Relaxed structures: Pnma GeS(001) on I-42d CuBSe2(101)

3 cells of GeS(001) on 4 of CuBSe2(101), with [010] along [010]; the film is strained by +4.5% and −2.4% in the plane and +0.9% along its normal. The learned potential PET-MAD placed the film on the substrate, for up to three pairs of terminations. DFT then relaxed up to 6 Å on each side of the interface, with the rest of the substrate held and the rest of the film rigid, and the same atoms of each slab alone.

The interface (32 B, 32 Cu, 60 Ge, 60 S and 64 Se atoms), relaxed in r2SCAN+rVV10:
248
Lattice="-10.5466 0 0 0 -10.9908 0 0 0 56" pbc="T T F"
Se -6.628 -10.466 7.349
Se -1.355 -10.466 7.349
Se -9.264 -4.971 7.349
Se -3.991 -4.971 7.349
Se -6.82 -7.179 8.047
Se -1.547 -7.179 8.047
Se -9.457 -1.684 8.047
Se -4.183 -1.684 8.047
B -7.62 -8.999 8.232
B -2.347 -8.999 8.232
B -10.257 -3.503 8.232
B -4.984 -3.503 8.232
B -7.918 -5.579 8.767
B -2.644 -5.579 8.767
B -5.281 -0.084 8.767
B -0.008 -0.084 8.767
Se -9.309 -9.359 9.162
Se -4.036 -9.359 9.162
Se -6.673 -3.863 9.162
Se -1.399 -3.863 9.162
Cu -5.331 -7.52 9.895
Cu -0.058 -7.52 9.895
Cu -7.968 -2.025 9.895
Cu -2.695 -2.025 9.895
Se -8.979 -5.922 10.521
Se -3.705 -5.922 10.521
Se -6.342 -0.426 10.521
Se -1.069 -0.426 10.521
Cu -7.906 -9.701 11.054
Cu -2.633 -9.701 11.054
Cu -10.543 -4.206 11.054
Cu -5.27 -4.206 11.054
Se -6.594 -7.894 11.87
Se -1.321 -7.894 11.87
Se -9.231 -2.399 11.87
Se -3.957 -2.399 11.87
B -7.912 -6.333 12.246
B -2.639 -6.333 12.246
B -5.276 -0.838 12.246
B -0.002 -0.838 12.246
Se -9.472 -10.131 12.813
Se -4.198 -10.131 12.813
Se -6.835 -4.635 12.813
Se -1.562 -4.635 12.813
B -5.273 -8.44 13.392
B 0 -8.44 13.392
B -7.91 -2.945 13.392
B -2.637 -2.945 13.392
Se -9.228 -6.867 13.757
Se -3.955 -6.867 13.757
Se -6.592 -1.372 13.757
Se -1.318 -1.372 13.757
Cu -7.91 -10.556 14.549
Cu -2.637 -10.556 14.549
Cu -5.273 -5.06 14.549
Cu 0 -5.06 14.549
Se -6.348 -8.865 15.127
Se -1.075 -8.865 15.127
Se -8.985 -3.37 15.127
Se -3.712 -3.37 15.127
Cu -7.91 -7.175 15.705
Cu -2.637 -7.175 15.705
Cu -5.273 -1.68 15.705
Cu 0 -1.68 15.705
Se -9.228 -10.864 16.497
Se -3.955 -10.864 16.497
Se -6.592 -5.369 16.497
Se -1.318 -5.369 16.497
B -5.273 -9.291 16.862
B 0 -9.291 16.862
B -7.91 -3.795 16.862
B -2.637 -3.795 16.862
Se -9.472 -7.601 17.44
Se -4.198 -7.601 17.44
Se -6.835 -2.105 17.44
Se -1.562 -2.105 17.44
B -5.273 -5.91 18.018
B 0 -5.91 18.018
B -7.91 -0.415 18.018
B -2.637 -0.415 18.018
Se -6.592 -9.832 18.383
Se -1.318 -9.832 18.383
Se -9.228 -4.337 18.383
Se -3.955 -4.337 18.383
Cu -7.91 -8.025 19.175
Cu -2.637 -8.025 19.175
Cu -5.273 -2.53 19.175
Cu 0 -2.53 19.175
Se -8.986 -0.844 19.746
Se -3.707 -0.842 19.741
Se -6.353 -6.335 19.774
Se -1.078 -6.338 19.784
Cu -5.254 -10.155 20.301
Cu -0.045 -10.184 20.349
Cu -7.95 -4.674 20.374
Cu -2.672 -4.672 20.372
Se -9.262 -8.364 21.065
Se -3.97 -8.322 21.07
Se -6.586 -2.863 21.095
Se -1.329 -2.846 21.084
B -10.534 -6.802 21.528
B -5.274 -6.784 21.521
B -7.882 -1.292 21.454
B -2.644 -1.285 21.474
Se -6.811 -10.588 21.998
Se -1.597 -10.577 22.097
Se -9.501 -5.096 22.119
Se -4.218 -5.087 22.121
B -7.967 -8.924 22.549
B -2.755 -8.854 22.618
B -0.068 -3.382 22.649
B -5.337 -3.385 22.676
Se -6.633 -7.361 23.017
Se -9.217 -1.823 22.962
Se -3.945 -1.807 23.006
Se -1.323 -7.358 23.08
Cu -7.663 -5.285 23.511
Cu -2.356 -5.276 23.496
Cu -5.162 -10.832 23.709
Cu -10.542 -10.963 23.799
Se -8.712 -9.421 24.352
Se -3.559 -9.175 24.43
Se -6.121 -3.838 24.5
Se -0.895 -3.729 24.472
Cu -1.963 -1.619 24.573
Cu -5.744 -8.523 24.929
Cu -0.206 -8.45 24.872
Cu -7.854 -2.354 24.861
Ge -6.509 -0.339 25.671
Ge -0.003 -0.569 26.091
Ge -3.102 -0.582 26.385
S -8.535 -1.545 26.856
S -6.564 -9.209 26.967
S -10.446 -9.259 27.084
S -5.029 -1.388 27.426
S -3.18 -9.426 27.504
Ge -8.496 -3.976 27.767
Ge -4.914 -3.83 27.769
Ge -1.447 -3.843 27.905
S -1.378 -1.404 27.851
Ge -8.474 -9.473 28.535
Ge -5.07 -9.623 28.91
Ge -1.374 -9.581 29.039
S -8.468 -7.178 29.301
S -6.733 -3.656 29.339
S -4.948 -7.219 29.385
S -1.44 -7.187 29.414
S -10.16 -3.712 29.46
S -3.228 -3.655 29.51
Ge -10.154 -1.294 30.144
Ge -6.75 -1.283 30.135
Ge -3.214 -1.275 30.156
Ge -10.191 -6.867 30.984
Ge -6.718 -6.878 30.962
Ge -3.212 -6.864 31.021
S -4.99 -1.618 31.731
S -1.405 -1.607 31.7
S -10.196 -9.201 31.764
S -6.715 -9.208 31.759
S -3.188 -9.205 31.754
S -8.44 -1.642 31.8
Ge -8.461 -3.991 32.343
Ge -4.946 -3.991 32.343
Ge -1.43 -3.991 32.343
Ge -8.456 -9.484 33.381
Ge -4.941 -9.484 33.381
Ge -1.425 -9.484 33.381
S -8.458 -7.098 33.995
S -4.943 -7.098 33.995
S -1.427 -7.098 33.995
S -10.219 -3.696 33.952
S -6.704 -3.696 33.952
S -3.188 -3.696 33.952
Ge -10.222 -1.31 34.563
Ge -6.706 -1.31 34.563
Ge -3.191 -1.31 34.563
Ge -10.216 -6.798 35.607
Ge -6.7 -6.798 35.607
Ge -3.185 -6.798 35.607
S -10.214 -9.187 36.221
S -6.698 -9.187 36.221
S -3.183 -9.187 36.221
S -8.464 -1.604 36.177
S -4.949 -1.604 36.177
S -1.433 -1.604 36.177
Ge -8.461 -3.991 36.792
Ge -4.946 -3.991 36.792
Ge -1.43 -3.991 36.792
Ge -8.456 -9.484 37.831
Ge -4.941 -9.484 37.831
Ge -1.425 -9.484 37.831
S -8.458 -7.098 38.445
S -4.943 -7.098 38.445
S -1.427 -7.098 38.445
S -10.219 -3.696 38.402
S -6.704 -3.696 38.402
S -3.188 -3.696 38.402
Ge -10.222 -1.31 39.013
Ge -6.706 -1.31 39.013
Ge -3.191 -1.31 39.013
Ge -10.216 -6.798 40.057
Ge -6.7 -6.798 40.057
Ge -3.185 -6.798 40.057
S -8.464 -1.604 40.626
S -4.949 -1.604 40.626
S -1.433 -1.604 40.626
S -10.214 -9.187 40.671
S -6.698 -9.187 40.671
S -3.183 -9.187 40.671
Ge -8.461 -3.991 41.242
Ge -4.946 -3.991 41.242
Ge -1.43 -3.991 41.242
Ge -8.456 -9.484 42.28
Ge -4.941 -9.484 42.28
Ge -1.425 -9.484 42.28
S -8.454 -7.103 42.917
S -4.938 -7.103 42.917
S -1.423 -7.103 42.917
S -10.219 -3.696 42.851
S -6.704 -3.696 42.851
S -3.188 -3.696 42.851
Ge -10.22 -1.364 43.632
Ge -6.705 -1.364 43.632
Ge -3.189 -1.364 43.632
Ge -10.212 -6.757 44.514
Ge -6.696 -6.757 44.514
Ge -3.181 -6.757 44.514
S -8.464 -1.716 45.234
S -4.948 -1.716 45.234
S -1.433 -1.716 45.234
S -10.216 -9.141 45.264
S -6.701 -9.141 45.264
S -3.185 -9.141 45.264
Ge -8.46 -4.12 45.738
Ge -4.944 -4.12 45.738
Ge -1.429 -4.12 45.738
Ge -8.458 -9.376 46.87
Ge -4.943 -9.376 46.87
Ge -1.427 -9.376 46.87
S -8.453 -6.934 47.31
S -4.938 -6.934 47.31
S -1.422 -6.934 47.31
S -10.217 -3.857 47.365
S -6.701 -3.857 47.365
S -3.186 -3.857 47.365
Ge -10.212 -5.943 48.617
Ge -6.696 -5.943 48.617
Ge -3.18 -5.943 48.617

The strained slab of Pnma GeS(001) alone (60 Ge and 60 S atoms), relaxed in r2SCAN+rVV10:
120
Lattice="-10.5466 0 0 0 -10.9908 0 0 0 35.84" pbc="T T F"
Ge -10.183 -0.487 6.696
Ge -6.668 -0.487 6.696
Ge -3.152 -0.487 6.696
S -10.182 -9.352 7.858
S -6.666 -9.352 7.858
S -3.15 -9.352 7.858
S -8.426 -1.416 8.043
S -4.91 -1.416 8.043
S -1.395 -1.416 8.043
Ge -8.425 -3.87 8.401
Ge -4.909 -3.87 8.401
Ge -1.394 -3.87 8.401
Ge -8.424 -9.617 9.497
Ge -4.908 -9.616 9.497
Ge -1.393 -9.616 9.497
S -8.424 -7.219 9.986
S -4.909 -7.219 9.986
S -1.393 -7.219 9.986
S -10.182 -3.674 10.011
S -6.667 -3.674 10.011
S -3.152 -3.674 10.01
Ge -10.182 -1.262 10.728
Ge -6.667 -1.262 10.728
Ge -3.152 -1.262 10.728
Ge -10.182 -6.875 11.594
Ge -6.666 -6.875 11.594
Ge -3.151 -6.875 11.594
S -8.425 -1.615 12.317
S -4.91 -1.615 12.317
S -1.393 -1.615 12.317
S -10.179 -9.205 12.379
S -6.664 -9.205 12.379
S -3.148 -9.205 12.379
Ge -8.426 -3.983 12.955
Ge -4.91 -3.983 12.955
Ge -1.395 -3.983 12.955
Ge -8.421 -9.476 13.993
Ge -4.905 -9.476 13.993
Ge -1.39 -9.476 13.993
S -8.423 -7.091 14.607
S -4.907 -7.091 14.607
S -1.392 -7.091 14.607
S -10.184 -3.688 14.564
S -6.669 -3.688 14.564
S -3.153 -3.688 14.564
Ge -10.186 -1.302 15.176
Ge -6.671 -1.302 15.176
Ge -3.155 -1.302 15.176
Ge -10.18 -6.79 16.219
Ge -6.665 -6.79 16.219
Ge -3.149 -6.79 16.219
S -10.179 -9.179 16.833
S -6.663 -9.179 16.833
S -3.148 -9.179 16.833
S -8.429 -1.596 16.789
S -4.914 -1.596 16.789
S -1.398 -1.596 16.789
Ge -8.426 -3.983 17.405
Ge -4.91 -3.983 17.405
Ge -1.395 -3.983 17.405
Ge -8.421 -9.476 18.443
Ge -4.905 -9.476 18.443
Ge -1.39 -9.476 18.443
S -10.184 -3.688 19.014
S -6.669 -3.688 19.014
S -3.153 -3.688 19.014
S -8.423 -7.091 19.057
S -4.907 -7.091 19.057
S -1.392 -7.091 19.057
Ge -10.186 -1.302 19.625
Ge -6.671 -1.302 19.625
Ge -3.155 -1.302 19.625
Ge -10.18 -6.79 20.669
Ge -6.665 -6.79 20.669
Ge -3.149 -6.79 20.669
S -8.429 -1.596 21.239
S -4.914 -1.596 21.239
S -1.398 -1.596 21.239
S -10.179 -9.179 21.283
S -6.663 -9.179 21.283
S -3.148 -9.179 21.283
Ge -8.426 -3.983 21.854
Ge -4.91 -3.983 21.854
Ge -1.395 -3.983 21.854
Ge -8.421 -9.476 22.892
Ge -4.905 -9.476 22.892
Ge -1.39 -9.476 22.892
S -8.418 -7.095 23.53
S -4.903 -7.095 23.53
S -1.387 -7.095 23.53
S -10.184 -3.688 23.463
S -6.669 -3.688 23.463
S -3.153 -3.688 23.463
Ge -10.185 -1.356 24.244
Ge -6.669 -1.356 24.244
Ge -3.154 -1.356 24.244
Ge -10.177 -6.749 25.127
Ge -6.661 -6.749 25.127
Ge -3.145 -6.749 25.127
S -8.429 -1.708 25.846
S -4.913 -1.708 25.846
S -1.398 -1.708 25.846
S -10.181 -9.133 25.876
S -6.665 -9.133 25.876
S -3.15 -9.133 25.876
Ge -8.425 -4.113 26.35
Ge -4.909 -4.113 26.35
Ge -1.394 -4.113 26.35
Ge -8.423 -9.368 27.482
Ge -4.907 -9.368 27.482
Ge -1.392 -9.368 27.482
S -8.418 -6.927 27.922
S -4.902 -6.927 27.922
S -1.387 -6.927 27.922
S -10.182 -3.849 27.977
S -6.666 -3.849 27.977
S -3.151 -3.849 27.977
Ge -10.176 -5.935 29.229
Ge -6.661 -5.935 29.229
Ge -3.145 -5.935 29.229

The interface (32 B, 32 Cu, 60 Ge, 60 S and 64 Se atoms), relaxed in r2SCAN+rVV10:
248
Lattice="-10.5466 0 0 0 -10.9908 0 0 0 56" pbc="T T F"
Se -8.588 -8.335 7.263
Se -3.314 -8.335 7.263
Se -5.951 -2.84 7.263
Se -0.678 -2.84 7.263
Cu -10.464 -9.468 7.533
Cu -5.19 -9.468 7.533
Cu -7.827 -3.973 7.533
Cu -2.554 -3.973 7.533
Cu -10.296 -7.067 8.315
Cu -5.023 -7.067 8.315
Cu -7.66 -1.572 8.315
Cu -2.386 -1.572 8.315
Se -6.666 -10.48 8.865
Se -1.393 -10.48 8.865
Se -9.303 -4.985 8.865
Se -4.029 -4.985 8.865
B -7.97 -8.834 9.164
B -2.696 -8.834 9.164
B -5.333 -3.339 9.164
B -0.06 -3.339 9.164
Se -6.838 -7.171 9.792
Se -1.565 -7.171 9.792
Se -9.474 -1.675 9.792
Se -4.201 -1.675 9.792
B -10.544 -10.966 10.361
B -5.271 -10.966 10.361
B -7.907 -5.471 10.361
B -2.634 -5.471 10.361
Se -9.243 -9.391 10.728
Se -3.97 -9.391 10.728
Se -6.607 -3.896 10.728
Se -1.334 -3.896 10.728
Cu -5.276 -7.581 11.518
Cu -0.003 -7.581 11.518
Cu -7.912 -2.085 11.518
Cu -2.639 -2.085 11.518
Se -8.985 -5.902 12.093
Se -3.711 -5.902 12.093
Se -6.348 -0.406 12.093
Se -1.075 -0.406 12.093
Cu -7.91 -9.706 12.668
Cu -2.637 -9.706 12.668
Cu -5.273 -4.21 12.668
Cu 0 -4.21 12.668
Se -6.592 -7.899 13.459
Se -1.318 -7.899 13.459
Se -9.228 -2.403 13.459
Se -3.955 -2.403 13.459
B -7.91 -6.325 13.824
B -2.637 -6.325 13.824
B -5.273 -0.83 13.824
B 0 -0.83 13.824
Se -9.472 -10.131 14.403
Se -4.198 -10.131 14.403
Se -6.835 -4.635 14.403
Se -1.562 -4.635 14.403
B -5.273 -8.44 14.981
B 0 -8.44 14.981
B -7.91 -2.945 14.981
B -2.637 -2.945 14.981
Se -9.228 -6.867 15.346
Se -3.955 -6.867 15.346
Se -6.592 -1.372 15.346
Se -1.318 -1.372 15.346
Cu -7.91 -10.556 16.138
Cu -2.637 -10.556 16.138
Cu -5.273 -5.06 16.138
Cu 0 -5.06 16.138
Se -6.348 -8.865 16.716
Se -1.075 -8.865 16.716
Se -8.985 -3.37 16.716
Se -3.712 -3.37 16.716
Cu -7.91 -7.175 17.294
Cu -2.637 -7.175 17.294
Cu -5.273 -1.68 17.294
Cu 0 -1.68 17.294
Se -9.228 -10.864 18.086
Se -3.955 -10.864 18.086
Se -6.592 -5.369 18.086
Se -1.318 -5.369 18.086
B -5.273 -9.291 18.451
B 0 -9.291 18.451
B -7.91 -3.795 18.451
B -2.637 -3.795 18.451
Se -9.472 -7.601 19.029
Se -4.198 -7.601 19.029
Se -6.835 -2.105 19.029
Se -1.562 -2.105 19.029
B -5.267 -5.906 19.602
B -0.019 -5.91 19.596
B -7.911 -0.409 19.607
B -2.648 -0.404 19.603
Se -6.563 -9.855 19.994
Se -1.35 -9.814 19.964
Se -9.235 -4.346 19.975
Se -3.961 -4.34 19.983
Cu -7.826 -8.009 20.676
Cu -2.709 -8.034 20.845
Cu -5.266 -2.521 20.799
Cu -0.019 -2.549 20.825
Se -6.304 -6.345 21.348
Se -1.107 -6.317 21.302
Se -8.988 -0.825 21.324
Se -3.721 -0.783 21.334
Cu -0.063 -10.179 21.889
Cu -7.907 -4.704 21.909
Cu -5.317 -10.115 22.04
Cu -2.765 -4.74 22.009
Se -9.271 -8.34 22.488
Se -6.667 -2.853 22.675
Se -1.452 -2.893 22.669
Se -3.934 -8.357 22.875
B -10.479 -6.715 22.932
B -5.275 -6.746 23.126
B -7.939 -1.161 23.088
B -2.638 -1.16 23.067
B -10.281 -3.257 23.523
B -5 -3.247 23.615
Se -1.444 -10.63 23.736
Se -9.444 -5.055 23.697
Se -6.906 -10.525 23.794
Se -4.237 -5.091 23.878
B -8.06 -8.802 24.017
B -2.35 -8.806 24.215
Se -6.855 -7.175 24.494
Se -1.098 -7.219 24.502
Se -9.272 -1.83 24.48
Se -3.989 -1.773 24.488
Ge -9.058 -8.876 26.035
Ge -5.468 -8.811 26.114
Ge -2.324 -9.087 26.376
S -0.292 -9.986 27.109
S -9.107 -6.859 27.212
S -7.323 -9.821 27.333
S -2.176 -7.01 27.479
S -5.507 -6.838 27.524
S -3.778 -10.213 27.682
Ge -7.214 -1.327 27.676
Ge -0.277 -1.534 27.799
Ge -3.693 -1.623 27.98
Ge -0.261 -7.283 28.934
Ge -7.365 -7.2 28.959
Ge -3.856 -7.256 29.191
S -9.009 -1.231 29.279
S -0.284 -4.877 29.459
S -7.33 -4.803 29.494
S -5.582 -1.265 29.46
S -3.782 -4.84 29.562
S -1.886 -1.345 29.566
Ge -9.053 -9.865 30.213
Ge -5.54 -9.889 30.197
Ge -1.983 -9.94 30.186
Ge -9.089 -4.494 31.079
Ge -5.576 -4.479 31.124
Ge -1.994 -4.508 31.123
S -7.304 -10.251 31.797
S -0.232 -10.252 31.822
S -3.765 -10.249 31.764
S -9.056 -6.834 31.864
S -5.552 -6.829 31.863
S -2.011 -6.85 31.857
Ge -7.296 -1.625 32.432
Ge -3.781 -1.625 32.432
Ge -0.265 -1.625 32.432
Ge -7.291 -7.118 33.47
Ge -3.776 -7.118 33.47
Ge -0.26 -7.118 33.47
S -9.055 -1.331 34.041
S -5.539 -1.331 34.041
S -2.023 -1.331 34.041
S -7.293 -4.733 34.085
S -3.778 -4.733 34.085
S -0.262 -4.733 34.085
Ge -9.057 -9.935 34.653
Ge -5.541 -9.935 34.653
Ge -2.026 -9.935 34.653
Ge -9.051 -4.432 35.696
Ge -5.535 -4.432 35.696
Ge -2.02 -4.432 35.696
S -7.3 -10.229 36.266
S -3.784 -10.229 36.266
S -0.269 -10.229 36.266
S -9.049 -6.821 36.31
S -5.534 -6.821 36.31
S -2.018 -6.821 36.31
Ge -7.296 -1.625 36.882
Ge -3.781 -1.625 36.882
Ge -0.265 -1.625 36.882
Ge -7.291 -7.118 37.92
Ge -3.776 -7.118 37.92
Ge -0.26 -7.118 37.92
S -7.293 -4.733 38.534
S -3.778 -4.733 38.534
S -0.262 -4.733 38.534
S -9.055 -1.331 38.491
S -5.539 -1.331 38.491
S -2.023 -1.331 38.491
Ge -9.057 -9.935 39.102
Ge -5.541 -9.935 39.102
Ge -2.026 -9.935 39.102
Ge -9.051 -4.432 40.146
Ge -5.535 -4.432 40.146
Ge -2.02 -4.432 40.146
S -7.3 -10.229 40.716
S -3.784 -10.229 40.716
S -0.269 -10.229 40.716
S -9.049 -6.821 40.76
S -5.534 -6.821 40.76
S -2.018 -6.821 40.76
Ge -7.296 -1.625 41.331
Ge -3.781 -1.625 41.331
Ge -0.265 -1.625 41.331
Ge -7.291 -7.118 42.37
Ge -3.776 -7.118 42.37
Ge -0.26 -7.118 42.37
S -9.055 -1.331 42.941
S -5.539 -1.331 42.941
S -2.023 -1.331 42.941
S -7.289 -4.737 43.007
S -3.773 -4.737 43.007
S -0.258 -4.737 43.007
Ge -9.055 -9.989 43.721
Ge -5.54 -9.989 43.721
Ge -2.024 -9.989 43.721
Ge -9.047 -4.391 44.604
Ge -5.531 -4.391 44.604
Ge -2.016 -4.391 44.604
S -7.299 -10.341 45.323
S -3.784 -10.341 45.323
S -0.268 -10.341 45.323
S -9.052 -6.775 45.353
S -5.536 -6.775 45.353
S -2.02 -6.775 45.353
Ge -7.295 -1.755 45.827
Ge -3.78 -1.755 45.827
Ge -0.264 -1.755 45.827
Ge -7.293 -7.01 46.959
Ge -3.778 -7.01 46.959
Ge -0.262 -7.01 46.959
S -7.288 -4.569 47.4
S -3.773 -4.569 47.4
S -0.257 -4.569 47.4
S -9.052 -1.492 47.454
S -5.537 -1.492 47.454
S -2.021 -1.492 47.454
Ge -9.047 -3.578 48.707
Ge -5.531 -3.578 48.707
Ge -2.016 -3.578 48.707
